Relaxed structures: I4/mcm Fe2B(101) on I4/mmm Pt2Si(112)

4 cells of Fe2B(101) on 3 of Pt2Si(112), with [10-1] along [1-31]; the film is strained by +4.8% and −3.2% in the plane and −0.9% along its normal. The learned potential PET-MAD placed the film on the substrate, for up to three pairs of terminations. DFT then relaxed up to 6 Å on each side of the interface, with the rest of the substrate held and the rest of the film rigid, and the same atoms of each slab alone.

The slab of I4/mmm Pt2Si(112) alone (36 Pt and 18 Si atoms), relaxed in r2SCAN+rVV10:
54
Lattice="4.0764 5.569 0 -8.1529 5.569 0 0 0 24" pbc="T T F"
Si -1.663 2.789 6.931
Si -5.739 8.358 6.931
Si -1.663 8.358 6.931
Pt 0.376 1.43 7.045
Pt -3.699 4.143 7.048
Pt 0.377 4.143 7.048
Pt -3.7 6.999 7.045
Pt 0.376 6.999 7.045
Pt -3.699 9.712 7.048
Si -7.79 5.572 8.936
Si -3.714 5.572 8.936
Si 0.363 5.572 8.936
Pt -1.672 1.387 9.002
Pt -5.749 4.185 9.005
Pt -1.672 4.186 9.005
Pt 2.404 4.186 9.005
Pt -5.748 6.956 9.002
Pt -1.672 6.956 9.002
Pt 0.334 1.393 10.996
Si -1.706 2.785 10.989
Pt -3.743 4.177 10.996
Pt 0.334 4.177 10.996
Pt -3.742 6.962 10.996
Pt 0.334 6.962 10.996
Si -5.783 8.354 10.989
Si -1.706 8.354 10.989
Pt -3.743 9.746 10.996
Pt -1.713 1.395 13.001
Pt -5.782 4.176 13.002
Pt -1.706 4.176 13.002
Pt 2.37 4.176 13.002
Si -7.824 5.569 13.024
Si -3.747 5.569 13.024
Si 0.329 5.569 13.024
Pt -5.79 6.963 13.001
Pt -1.713 6.963 13.001
Pt 0.33 1.403 14.998
Pt -3.759 4.169 14.998
Pt 0.317 4.169 14.999
Pt -3.746 6.972 14.998
Pt 0.33 6.972 14.998
Pt -3.759 9.738 14.999
Si -1.714 2.786 15.057
Si -5.791 8.355 15.057
Si -1.714 8.355 15.057
Pt -1.715 1.339 16.94
Pt -5.795 4.231 16.942
Pt -1.719 4.231 16.942
Pt 2.358 4.231 16.942
Pt -5.792 6.908 16.94
Pt -1.715 6.908 16.94
Si -7.832 5.57 17.092
Si -3.755 5.57 17.092
Si 0.321 5.57 17.092

The strained slab of I4/mcm Fe2B(101) alone (28 B and 56 Fe atoms), relaxed in r2SCAN+rVV10:
84
Lattice="4.0764 5.569 0 -8.1529 5.569 0 0 0 24" pbc="T T F"
Fe -0.148 4.236 6.915
Fe 3.928 5.628 6.915
Fe -4.224 7.02 6.915
Fe -0.148 8.413 6.915
B -0.628 2.12 7.278
Fe 1.481 2.241 7.348
B -4.704 4.904 7.278
Fe -2.596 5.026 7.348
B -0.628 6.297 7.278
Fe 1.481 6.418 7.348
B -4.704 9.081 7.278
Fe -2.596 9.202 7.348
Fe -2.108 2.981 8.46
Fe 1.969 4.374 8.46
Fe -6.184 5.766 8.46
Fe -2.108 7.158 8.46
B 0.085 3.103 8.706
B -3.991 5.888 8.706
B 0.085 7.28 8.706
B -3.991 10.065 8.706
Fe -0.402 1.004 9.068
Fe -4.478 3.788 9.068
Fe -0.402 5.18 9.068
Fe -4.478 7.965 9.068
Fe 1.509 2.289 10.096
Fe -2.567 5.073 10.096
Fe 1.509 6.466 10.096
Fe -2.567 9.25 10.096
B -3.041 2.98 10.442
B 1.036 4.372 10.442
B -7.117 5.764 10.442
B -3.041 7.157 10.442
Fe -0.883 3.13 10.628
Fe 3.193 4.522 10.628
Fe -4.96 5.915 10.628
Fe -0.883 7.307 10.628
Fe -0.389 1.093 11.733
Fe -4.466 3.878 11.733
Fe -0.389 5.27 11.733
Fe -4.466 8.054 11.733
B -2.264 4.067 12
B 1.812 5.459 12
B -6.34 6.851 12
B -2.264 8.243 12
Fe -2.802 1.936 12.267
Fe 1.274 3.328 12.267
Fe -6.879 4.721 12.267
Fe -2.802 6.113 12.267
Fe -0.893 3.159 13.343
Fe 3.184 4.551 13.343
Fe -4.969 5.943 13.343
Fe -0.892 7.336 13.343
B -1.431 1.028 13.61
B -5.507 3.813 13.61
B -1.431 5.205 13.61
B -5.507 7.99 13.61
Fe 0.746 1.22 13.878
Fe -3.331 4.005 13.878
Fe 0.746 5.397 13.878
Fe -3.331 8.182 13.878
Fe -2.774 1.975 14.954
Fe 1.303 3.367 14.954
Fe -6.85 4.76 14.954
Fe -2.774 6.152 14.954
B -0.597 2.167 15.221
B -4.674 4.952 15.221
B -0.597 6.344 15.221
B -4.674 9.128 15.221
Fe -1.135 4.213 15.488
Fe 2.941 5.605 15.488
Fe -5.212 6.998 15.488
Fe -1.135 8.39 15.488
Fe 0.774 1.259 16.564
Fe -3.302 4.044 16.564
Fe 0.774 5.436 16.564
Fe -3.302 8.221 16.564
B 0.236 3.306 16.831
B -3.84 6.09 16.831
B 0.236 7.482 16.831
B -3.84 10.267 16.831
Fe -1.664 2.105 17.099
Fe 2.413 3.497 17.099
Fe -5.74 4.89 17.099
Fe -1.664 6.282 17.099
